Relaxed structures: TaSi2 on InGaP2(001)

The contact is strained to fit the semiconductor's face, in one or more orientations, and the learned potential PET-MAD chose the terminations. DFT then relaxed each cell, with the semiconductor's middle held.

A periodic cell with two interfaces (Ga24In24P56Si63Ta36), relaxed in r2SCAN:
203
Lattice="8.0041 0 0 0 12.0061 0 2.6719 -0.0166 39.6559" pbc="T T T"
P 2.001 0 0
P 6.003 0 0
P 2.001 4.002 0
P 6.003 4.002 0
P 2.001 8.004 0
P 6.003 8.004 0
In 2.001 2.001 1.549
In 6.003 2.001 1.549
In 2.001 6.003 1.549
In 6.003 6.003 1.549
In 2.001 10.005 1.549
In 6.003 10.005 1.549
P 4.002 2.001 3.098
P 8.004 2.001 3.098
P 4.002 6.003 3.098
P 8.004 6.003 3.098
P 4.002 10.005 3.098
P 8.004 10.005 3.098
Ga 4.002 0 4.406
Ga 8.004 0 4.406
Ga 4.002 4.002 4.406
Ga 8.004 4.002 4.406
Ga 4.002 8.004 4.406
Ga 8.004 8.004 4.406
P 6.001 0.024 5.725
P 2 3.994 5.704
P 5.996 3.967 5.725
P 2.007 8.036 5.725
P 6.004 8.011 5.705
P 2.002 11.98 5.725
In 1.963 1.985 7.243
In 2.055 6.009 7.22
In 5.946 5.994 7.218
In 6.04 10.02 7.246
In 5.987 1.99 7.338
In 2.013 10.011 7.338
P 8.002 6.002 8.653
P 3.919 2.035 8.835
P 4.08 9.956 8.833
P 8.024 1.953 8.885
P 4.001 5.996 8.851
P 7.982 10.052 8.89
Ga 7.971 4.073 9.987
Ga 8.033 7.929 9.991
Ga 3.998 11.996 10.044
Ga 3.97 4.025 10.21
Ga 4.029 7.965 10.209
Ga 8.025 0.004 10.365
P 6.072 3.952 11.375
P 1.929 8.031 11.378
P 1.864 4.324 11.498
P 6.133 7.664 11.499
P 5.655 0.384 11.715
P 2.33 11.601 11.713
P 1.307 2.27 12.479
P 6.695 9.717 12.485
Ta 3.685 1.49 13.141
Ta 6.85 2.26 13.144
Ta 1.149 9.718 13.145
Ta 4.311 10.485 13.143
Ta 6.401 5.677 13.171
Ta 1.594 6.303 13.173
Si 2.68 4.026 13.938
Si 5.315 7.952 13.937
Si 8 11.991 13.891
Si 5.054 3.624 14.417
Si 2.942 8.354 14.418
Si 8.209 4.378 14.457
Si 7.791 7.601 14.457
Si 5.605 0.356 14.552
Si 2.392 11.622 14.552
Ta 1.309 2.013 15.119
Ta 3.997 5.988 15.113
Ta 6.684 9.966 15.122
Si 3.812 1.692 15.821
Si 6.833 2.268 15.814
Si 6.509 5.702 15.834
Si 1.485 6.274 15.835
Si 1.163 9.707 15.812
Si 4.182 10.285 15.822
Si 7.999 11.992 16.434
Si 2.66 3.973 16.465
Si 5.335 8.007 16.466
Ta 5.553 0.311 17.245
Ta 5.124 3.662 17.222
Ta 8.205 4.292 17.232
Ta 7.792 7.683 17.228
Ta 2.871 8.312 17.219
Ta 2.442 11.669 17.245
Si 3.997 5.986 17.925
Si 1.328 1.985 17.953
Si 6.665 9.991 17.95
Si 3.751 1.625 18.635
Si 6.907 2.338 18.638
Si 6.414 5.626 18.631
Si 1.577 6.346 18.624
Si 9.09 9.637 18.63
Si 4.245 10.35 18.633
Ta 5.33 7.988 19.246
Ta 2.662 3.986 19.253
Ta 7.997 11.991 19.253
Si 5.159 3.713 19.935
Si 8.17 4.259 19.938
Si 7.825 7.714 19.937
Si 2.835 8.261 19.93
Si 5.508 0.254 19.956
Si 2.485 11.716 19.95
Si 9.328 1.984 20.566
Si 4 5.989 20.561
Si 6.664 9.991 20.564
Ta 3.79 1.673 21.349
Ta 1.531 6.297 21.345
Ta 9.12 9.675 21.341
Ta 4.208 10.3 21.34
Ta 6.867 2.307 21.363
Ta 6.464 5.665 21.36
Si 2.66 3.984 22.037
Si 5.336 7.988 22.051
Si 7.995 11.991 22.054
Si 2.908 8.346 22.736
Si 2.419 11.632 22.739
Si 5.577 0.339 22.764
Si 5.086 3.626 22.773
Si 8.238 4.341 22.774
Si 7.753 7.632 22.762
Ta 3.998 5.99 23.343
Ta 9.331 1.981 23.351
Ta 6.663 9.987 23.371
Si 9.5 6.262 24.047
Si 9.157 9.727 24.043
Si 4.172 10.245 24.047
Si 3.829 1.708 24.052
Si 6.833 2.259 24.082
Si 6.494 5.711 24.081
Si 2.663 3.986 24.646
Si 5.335 7.999 24.695
Si 7.991 11.976 24.698
Ta 2.847 8.327 25.433
Ta 2.478 11.648 25.434
Ta 5.525 0.336 25.535
Ta 7.802 7.633 25.529
Ta 5.106 3.615 25.559
Ta 8.221 4.354 25.555
Si 9.329 1.974 26.064
Si 4.001 5.995 26.066
Si 6.666 9.987 26.152
Si 3.643 1.597 26.904
Si 9.686 6.378 26.898
Si 6.993 2.359 26.954
Si 6.335 5.606 26.961
Si 9.054 9.524 26.994
Si 4.275 10.449 26.998
Ta 2.658 3.985 27.318
Ta 5.244 8.01 27.374
Ta 8.087 11.964 27.374
P 2.764 8.122 27.985
P 2.563 11.857 27.984
P 5.688 0.037 28.182
P 4.999 3.894 28.206
P 8.319 4.076 28.2
P 7.642 7.928 28.176
In 8.619 1.678 29.631
In 4.729 6.299 29.639
In 4.807 9.615 29.768
In 8.541 10.361 29.768
In 4.827 1.861 29.857
In 8.521 6.113 29.853
P 2.669 1.955 31.205
P 2.674 6.012 31.205
P 2.673 9.989 31.2
P 6.787 2.001 31.418
P 6.564 5.968 31.418
P 6.674 9.987 31.437
Ga 2.671 3.983 32.536
Ga 2.644 8.008 32.568
Ga 2.698 11.968 32.569
Ga 6.687 -0.003 32.696
Ga 6.674 3.984 32.696
Ga 6.661 7.972 32.697
P 4.662 -0.012 33.946
P 4.637 3.981 33.934
P 8.71 3.99 33.934
P 4.627 7.991 33.944
P 8.686 7.983 33.947
P 8.72 11.986 33.945
In 4.673 1.984 35.491
In 8.675 1.984 35.491
In 4.673 5.986 35.491
In 8.675 5.986 35.491
In 4.673 9.988 35.491
In 8.675 9.988 35.491
P 2.672 1.984 37.04
P 6.674 1.984 37.04
P 2.672 5.986 37.04
P 6.674 5.986 37.04
P 2.672 9.988 37.04
P 6.674 9.988 37.04
Ga 2.672 -0.017 38.348
Ga 6.674 -0.017 38.348
Ga 2.672 3.985 38.348
Ga 6.674 3.985 38.348
Ga 2.672 7.987 38.348
Ga 6.674 7.987 38.348

A periodic cell with two interfaces (Ga24In24P55Si55Ta33), relaxed in r2SCAN:
191
Lattice="8.0041 0 0 0 12.0061 0 0.9574 0.0026 38.1831" pbc="T T T"
P 2.001 0 0
P 6.003 0 0
P 2.001 4.002 0
P 6.003 4.002 0
P 2.001 8.004 0
P 6.003 8.004 0
In 2.001 2.001 1.549
In 6.003 2.001 1.549
In 2.001 6.003 1.549
In 6.003 6.003 1.549
In 2.001 10.005 1.549
In 6.003 10.005 1.549
P 4.002 2.001 3.098
P 8.004 2.001 3.098
P 4.002 6.003 3.098
P 8.004 6.003 3.098
P 4.002 10.005 3.098
P 8.004 10.005 3.098
Ga 4.002 0 4.406
Ga 8.004 0 4.406
Ga 4.002 4.002 4.406
Ga 8.004 4.002 4.406
Ga 4.002 8.004 4.406
Ga 8.004 8.004 4.406
P 1.989 0.013 5.723
P 5.994 0.024 5.703
P 1.991 3.967 5.729
P 6.005 4.002 5.722
P 1.986 7.974 5.702
P 6.022 7.989 5.705
In 1.942 9.984 7.219
In 6.043 10.013 7.211
In 1.945 1.987 7.333
In 5.876 2.011 7.283
In 1.984 5.973 7.26
In 6.095 5.997 7.279
P 3.994 10.092 8.647
P 4.033 6.142 8.717
P 7.871 1.843 8.828
P 7.988 9.915 8.829
P 3.924 2.139 8.939
P 8.056 5.909 8.927
Ga 4.055 8.175 10
Ga 3.95 12.001 10.045
Ga 7.998 3.805 10.12
Ga 4.018 4.303 10.186
Ga 8.053 7.968 10.232
Ga 7.984 11.862 10.199
P 5.857 11.47 11.384
P 2.027 11.872 11.445
P 5.947 7.863 11.452
P 2.157 8.22 11.463
P 5.981 4.27 11.621
P 2.455 6.045 11.881
P 1.374 3.378 11.963
Si 5.536 0.715 13.185
Ta 2.714 1.532 13.245
Si 4.936 3.023 13.197
Ta 5.221 6.173 13.249
Ta 5.469 9.566 13.206
Ta 2.429 10.144 13.243
Ta 8.211 5.357 13.267
Ta 7.628 2.302 13.362
Si 7.956 9.854 14.004
Si 2.681 5.876 14.139
Si 6.88 7.6 14.507
Si 3.748 8.116 14.51
Si 1.033 0.121 14.556
Si 4.04 11.583 14.613
Si 1.48 3.57 14.668
Si 6.453 4.202 14.713
Ta 3.932 3.923 15.418
Ta 1.295 7.835 15.361
Ta 6.608 11.795 15.396
Si 2.886 1.502 15.903
Si 5.069 6.271 15.914
Si 5.521 9.445 15.896
Si 2.351 10.205 15.937
Si 7.661 2.203 15.96
Si 8.205 5.499 15.96
Si 5.277 1.86 16.645
Si 7.943 9.856 16.601
Si 2.62 5.863 16.697
Ta 1.076 0.182 17.339
Ta 6.848 7.526 17.342
Ta 3.724 8.196 17.333
Ta 4.182 11.536 17.322
Ta 1.483 3.524 17.365
Ta 6.374 4.181 17.361
Si 1.28 7.865 18.147
Si 6.627 11.855 18.139
Si 3.932 3.854 18.16
Si 2.785 1.579 18.75
Si 2.438 10.139 18.742
Si 7.764 2.123 18.759
Si 8.126 5.583 18.756
Si 5.106 6.141 18.758
Si 5.462 9.574 18.753
Ta 5.274 1.845 19.44
Ta 7.959 9.864 19.449
Ta 2.613 5.858 19.47
Si 1.034 0.219 20.06
Si 1.517 3.488 20.07
Si 6.363 4.21 20.074
Si 6.849 7.501 20.059
Si 3.699 8.224 20.061
Si 4.194 11.491 20.059
Si 3.942 3.846 20.763
Si 1.269 7.866 20.751
Si 6.615 11.857 20.756
Ta 2.837 1.534 21.464
Ta 7.721 2.165 21.475
Ta 8.165 5.542 21.463
Ta 5.052 6.162 21.465
Ta 5.492 9.549 21.481
Ta 2.389 10.177 21.454
Si 2.607 5.851 22.238
Si 7.942 9.864 22.25
Si 5.281 1.857 22.276
Si 1.089 0.146 22.848
Si 1.448 3.555 22.876
Si 6.431 4.14 22.866
Si 6.789 7.556 22.851
Si 3.774 8.151 22.897
Si 4.129 11.573 22.869
Ta 1.294 7.848 23.519
Ta 3.931 3.858 23.571
Ta 6.609 11.86 23.63
Si 2.878 1.446 24.201
Si 7.664 2.263 24.232
Si 8.243 5.452 24.206
Si 4.982 6.246 24.218
Si 2.355 10.251 24.206
Si 5.556 9.444 24.253
Si 5.231 1.874 24.921
Si 2.603 5.857 24.855
Si 8.009 9.826 24.855
Ta 0.979 0.201 25.496
Ta 1.582 3.51 25.539
Ta 6.344 4.234 25.507
Ta 6.892 7.458 25.484
Ta 4.215 11.495 25.516
Ta 3.644 8.207 25.629
P 1.156 8.126 26.118
P 4.007 3.837 26.26
P 6.602 11.863 26.481
P 2.624 0.096 27.26
P 7.891 3.764 27.323
P 5.562 8.119 27.328
In 3.016 6.232 27.917
In 3.111 9.751 28.15
In 6.898 5.986 28.241
In 2.776 2.351 28.322
In 6.872 1.729 28.363
In 6.911 10.056 28.386
P 1.021 6.032 29.682
P 4.845 2.044 29.833
P 4.872 5.965 29.79
P 1.037 9.927 29.75
P 0.87 1.941 29.961
P 4.911 10.073 29.957
Ga 0.89 4.044 31.112
Ga 0.978 7.959 31.105
Ga 4.972 7.986 31.138
Ga 4.885 0.049 31.201
Ga 4.909 4.034 31.16
Ga 0.986 11.925 31.156
P 6.984 7.99 32.444
P 6.949 12.005 32.448
P 2.9 4.002 32.453
P 6.919 4.028 32.46
P 2.964 8.002 32.455
P 2.927 12.003 32.513
In 2.958 2.004 34.019
In 6.96 2.004 34.019
In 2.958 6.006 34.019
In 6.96 6.006 34.019
In 2.958 10.008 34.019
In 6.96 10.008 34.019
P 0.957 2.004 35.568
P 4.959 2.004 35.568
P 0.957 6.006 35.568
P 4.959 6.006 35.568
P 0.957 10.008 35.568
P 4.959 10.008 35.568
Ga 0.957 0.003 36.875
Ga 4.959 0.003 36.875
Ga 0.957 4.005 36.875
Ga 4.959 4.005 36.875
Ga 0.957 8.007 36.875
Ga 4.959 8.007 36.875

A periodic cell with two interfaces (Ga24In24P51Si81Ta41), relaxed in r2SCAN:
221
Lattice="-8.0041 0 0 -4.002 -12.0061 0 -3.8619 -3.9208 41.7" pbc="T T T"
P -10.005 -8.004 0
P -6.003 -8.004 0
P -6.003 -4.002 0
P -2.001 -4.002 0
P -6.003 0 0
P -2.001 0 0
In -10.005 -10.005 1.549
In -6.003 -10.005 1.549
In -10.005 -6.003 1.549
In -6.003 -6.003 1.549
In -6.003 -2.001 1.549
In -2.001 -2.001 1.549
P -8.004 -10.005 3.098
P -4.002 -10.005 3.098
P -8.004 -6.003 3.098
P -4.002 -6.003 3.098
P -8.004 -2.001 3.098
P -4.002 -2.001 3.098
Ga -12.006 -12.006 4.406
Ga -8.004 -12.006 4.406
Ga -8.004 -8.004 4.406
Ga -4.002 -8.004 4.406
Ga -8.004 -4.002 4.406
Ga -4.002 -4.002 4.406
P -6.016 -12.06 5.725
P -9.989 -11.962 5.725
P -6.006 -8.052 5.686
P -9.997 -8 5.72
P -5.993 -3.967 5.702
P -2.015 -3.975 5.737
In -6.035 -10.057 7.244
In -5.959 -6.021 7.153
In -9.921 -9.967 7.32
In -10.023 -5.989 7.258
In -6.005 -1.956 7.256
In -2.037 -2.012 7.367
P -4.012 -10.079 8.723
P -7.93 -5.808 8.699
P -4.047 -6.176 8.795
P -7.966 -1.958 8.839
P -7.934 -9.962 8.876
P -4.087 -2.148 8.905
Ga -7.881 -7.814 9.818
Ga -12.039 -11.98 10.104
Ga -4.129 -8.193 10.088
Ga -4.053 -4.204 10.053
Ga -7.843 -3.916 10.148
P -9.94 -8.302 11.115
Ga -4.038 -1.167 11.091
P -9.959 -4.114 11.167
P -6.107 -11.743 11.29
P -6.094 -7.941 11.503
P -10.086 -11.75 11.604
Ta -7.94 -10.061 11.552
P -5.903 -3.939 11.728
Si -9.834 -6.2 11.896
Ta -5.782 -1.71 13.461
Si -11.243 -11.268 13.603
Si -7.148 -8.739 13.597
Si -3.128 -1.651 13.567
Si -8.447 -1.646 13.65
Si -8.45 -11.333 13.714
Ta -5.833 -11.238 13.722
Ta -9.785 -8.829 13.685
Si -4.38 -8.839 13.667
Si -8.404 -6.406 13.676
Ta -5.834 -6.401 13.668
Si -3.276 -6.377 13.654
Si -7.243 -4.068 13.697
Si -4.4 -4.057 13.724
Ta -9.823 -3.986 13.742
Si -4.471 -1.7 15.787
Si -7.16 -1.555 15.804
Si -12.477 -11.292 15.887
Ta -9.837 -11.201 15.851
Si -7.181 -11.142 15.873
Si -8.457 -8.892 15.858
Si -11.172 -8.756 15.856
Ta -5.822 -8.818 15.864
Si -4.479 -6.473 15.873
Ta -9.828 -6.427 15.88
Si -7.163 -6.344 15.882
Si -8.475 -4.081 15.911
Ta -5.818 -4.033 15.891
Si -3.162 -3.932 15.907
Ta -1.809 -1.604 15.895
Si -10.54 -12.43 18.049
Si -13.1 -12.416 18.068
Ta -7.831 -12.423 18.051
Ta -11.823 -10.013 18.053
Si -9.099 -10.01 18.054
Si -6.549 -10.021 18.059
Si -10.545 -7.614 18.068
Ta -7.822 -7.617 18.069
Si -5.101 -7.609 18.062
Si -9.105 -5.217 18.07
Si -6.547 -5.217 18.073
Ta -3.826 -5.212 18.076
Ta -7.82 -2.804 18.062
Si -5.096 -2.793 18.055
Si -2.55 -2.808 18.076
Si -11.177 -11.276 20.246
Si -8.463 -11.153 20.244
Si -7.181 -13.67 20.253
Si -12.467 -13.556 20.257
Ta -9.824 -13.615 20.261
Ta -5.818 -11.212 20.253
Si -7.178 -8.879 20.253
Ta -9.822 -8.814 20.26
Si -4.461 -8.756 20.252
Si -11.179 -6.474 20.26
Ta -5.82 -6.413 20.261
Si -8.461 -6.348 20.261
Si -7.179 -4.072 20.256
Ta -9.822 -4.007 20.258
Si -4.467 -3.941 20.255
Si -8.469 -13.68 22.47
Ta -13.826 -13.618 22.47
Si -11.178 -13.558 22.473
Si -12.469 -11.281 22.464
Ta -9.822 -11.216 22.458
Si -7.176 -11.154 22.462
Si -8.465 -8.873 22.467
Si -11.182 -8.754 22.463
Ta -5.821 -8.809 22.463
Si -4.462 -6.466 22.472
Ta -9.82 -6.413 22.473
Si -7.174 -6.347 22.475
Si -8.467 -4.074 22.472
Ta -5.822 -4.013 22.469
Si -3.175 -3.947 22.471
Si -13.089 -12.427 24.649
Si -9.102 -10.023 24.65
Si -6.547 -10.006 24.646
Si -10.559 -7.611 24.647
Si -10.541 -12.41 24.66
Ta -7.816 -12.414 24.655
Ta -11.828 -10.016 24.655
Ta -7.829 -7.609 24.668
Si -5.098 -7.61 24.658
Si -9.099 -5.207 24.665
Si -6.545 -5.194 24.68
Ta -3.818 -5.202 24.674
Ta -7.819 -2.821 24.667
Si -5.097 -2.818 24.673
Si -2.541 -2.813 24.662
Ta -9.82 -13.606 26.843
Ta -5.808 -11.219 26.799
Ta -9.822 -8.793 26.812
Ta -5.831 -6.432 26.848
Ta -9.826 -4.01 26.844
Si -7.152 -13.665 26.854
Si -12.451 -13.547 26.876
Si -11.193 -11.31 26.881
Si -8.49 -11.183 26.851
Si -7.166 -8.852 26.859
Si -12.466 -8.741 26.855
Si -11.184 -6.486 26.871
Si -8.485 -6.349 26.864
Si -7.175 -4.053 26.902
Si -4.469 -3.942 26.898
Si -8.456 -13.858 29.016
Ta -13.829 -13.623 29.018
Si -7.123 -11.007 28.96
Si -11.205 -9.15 28.993
Si -8.529 -9.022 29.011
Ta -5.815 -8.82 29.013
Ta -9.831 -6.373 29.025
Si -7.203 -6.151 29.036
Si -4.448 -6.123 29.042
Ta -9.811 -11.281 29.055
Ta -5.829 -3.983 29.133
Si -8.477 -3.948 29.13
Si -11.195 -13.608 29.194
Si -12.498 -11.264 29.173
Si -11.112 -4.003 29.207
P -7.774 -12.38 30.531
P -11.81 -7.665 30.543
P -7.822 -7.631 30.586
In -9.896 -14.287 31.674
In -9.962 -10.338 31.74
In -5.903 -9.882 31.715
In -13.768 -14.048 31.811
In -9.86 -5.671 31.818
In -5.87 -5.33 31.753
P -7.876 -13.986 33.328
P -11.914 -9.94 33.344
P -7.923 -9.948 33.303
P -11.791 -13.935 33.389
P -11.905 -5.84 33.359
P -7.827 -5.832 33.374
Ga -7.869 -11.946 34.624
Ga -11.893 -7.902 34.627
Ga -7.884 -7.922 34.617
Ga -11.873 -11.911 34.686
Ga -7.852 -3.903 34.735
Ga -3.859 -3.899 34.718
P -13.883 -11.937 35.974
P -9.859 -11.925 35.978
P -9.884 -7.913 35.95
P -5.885 -7.922 35.959
P -9.862 -3.912 36.011
P -5.852 -3.917 36.023
In -13.867 -13.926 37.535
In -9.865 -13.926 37.535
In -9.865 -9.924 37.535
In -5.863 -9.924 37.535
In -9.865 -5.922 37.535
In -5.863 -5.922 37.535
P -11.866 -13.926 39.084
P -7.864 -13.926 39.084
P -11.866 -9.924 39.084
P -7.864 -9.924 39.084
P -11.866 -5.922 39.084
P -7.864 -5.922 39.084
Ga -11.866 -11.925 40.392
Ga -7.864 -11.925 40.392
Ga -11.866 -7.923 40.392
Ga -7.864 -7.923 40.392
Ga -7.864 -3.921 40.392
Ga -3.862 -3.921 40.392
